Relaxed crystal structures

Ce4AuN4Br3 (Amm2), relaxed in r2SCAN:
{"group": "Amm2", "cell": {"a": 3.962, "b": 7.939, "c": 15.422}, "sites": [["Ce", "2a", 0, 0, 0], ["Ce", "2a", 0, 0, 0.4997], ["Ce", "4e", 0.5, 0.2494, 0.6463], ["Au", "2a", 0, 0, 0.7537], ["N", "2b", 0.5, 0, 0.0731], ["N", "2b", 0.5, 0, 0.5706], ["N", "4d", 0, 0.2493, 0.5717], ["Br", "2a", 0, 0, 0.2505], ["Br", "4e", 0.5, 0.239, 0.8892]]}

AuBr (P42/ncm), relaxed in r2SCAN:
{"group": "P4_2/ncm", "origin": 2, "cell": {"a": 4.237, "c": 13.052}, "sites": [["Au", "4d", 0, 0, 0], ["Br", "4e", 0.25, 0.25, 0.151]]}

Ce2AuN2Br (P21/m), relaxed in r2SCAN:
{"group": "P2_1/m", "cell": {"a": 8.069, "b": 3.993, "c": 7.246, "beta": 92.12}, "sites": [["Ce", "2e", 0.1326, 0.25, 0.1454], ["Ce", "2e", 0.6285, 0.25, 0.1591], ["N", "2e", 0.377, 0.25, -0.0077], ["N", "2e", 0.8737, 0.25, 0.0102], ["Au", "2e", 0.0879, 0.25, 0.6059], ["Br", "2e", 0.6342, 0.25, 0.6234]]}

CeNCl (P4/nmm), relaxed in r2SCAN:
{"group": "P4/nmm", "origin": 2, "cell": {"a": 3.947, "c": 6.995}, "sites": [["Ce", "2c", 0.25, 0.25, 0.1642], ["N", "2a", 0.75, 0.25, 0], ["Cl", "2c", 0.25, 0.25, 0.6298]]}

Ce2AuN2Br (P4/nmm), relaxed in r2SCAN:
{"group": "P4/nmm", "origin": 2, "cell": {"a": 3.94, "c": 15.766}, "sites": [["Ce", "2c", 0.25, 0.25, 0.1609], ["Ce", "2c", 0.25, 0.25, 0.6954], ["N", "4f", 0.75, 0.25, 0.2318], ["Au", "2c", 0.25, 0.25, 0.9626], ["Br", "2c", 0.25, 0.25, 0.4114]]}

CeNBr (P4/nmm), relaxed in r2SCAN:
{"group": "P4/nmm", "origin": 2, "cell": {"a": 3.929, "c": 8.499}, "sites": [["Ce", "2c", 0.25, 0.25, 0.135], ["N", "2a", 0.75, 0.25, 0], ["Br", "2c", 0.25, 0.25, 0.6659]]}

La2AuNBr2 (Ibam), relaxed in r2SCAN:
{"group": "Ibam", "cell": {"a": 14.615, "b": 7.371, "c": 6.051}, "sites": [["La", "8j", 0.0913, 0.1651, 0], ["N", "4a", 0, 0, 0.25], ["Au", "4b", 0.5, 0, 0.25], ["Br", "8j", 0.1916, 0.7998, 0]]}

La2AuN2Br (Cmmm), relaxed in r2SCAN:
{"group": "Cmmm", "cell": {"a": 7.042, "b": 10.274, "c": 3.538}, "sites": [["La", "4e", 0.25, 0.25, 0], ["Au", "2c", 0.5, 0, 0.5], ["N", "4j", 0, 0.2985, 0.5], ["Br", "2d", 0, 0, 0.5]]}

La2AuN2F (P2/m), relaxed in r2SCAN:
{"group": "P2/m", "cell": {"a": 7.1, "b": 3.514, "c": 5.213, "beta": 114.7}, "sites": [["La", "1a", 0, 0, 0], ["La", "1d", 0.5, 0, 0], ["N", "2n", 0.28, 0.5, 0.0879], ["Au", "1h", 0.5, 0.5, 0.5], ["F", "1f", 0, 0.5, 0.5]]}

Ce4AuN4Br3 (P4mm), relaxed in r2SCAN:
{"group": "P4mm", "cell": {"a": 5.602, "c": 7.764}, "sites": [["Ce", "1a", 0, 0, 0.857], ["Ce", "1b", 0.5, 0.5, 0.8543], ["Ce", "2c", 0.5, 0, 0.1469], ["N", "4d", 0.2503, 0.2503, -0.0009], ["Au", "1a", 0, 0, 0.3629], ["Br", "1b", 0.5, 0.5, 0.352], ["Br", "2c", 0.5, 0, 0.6364]]}
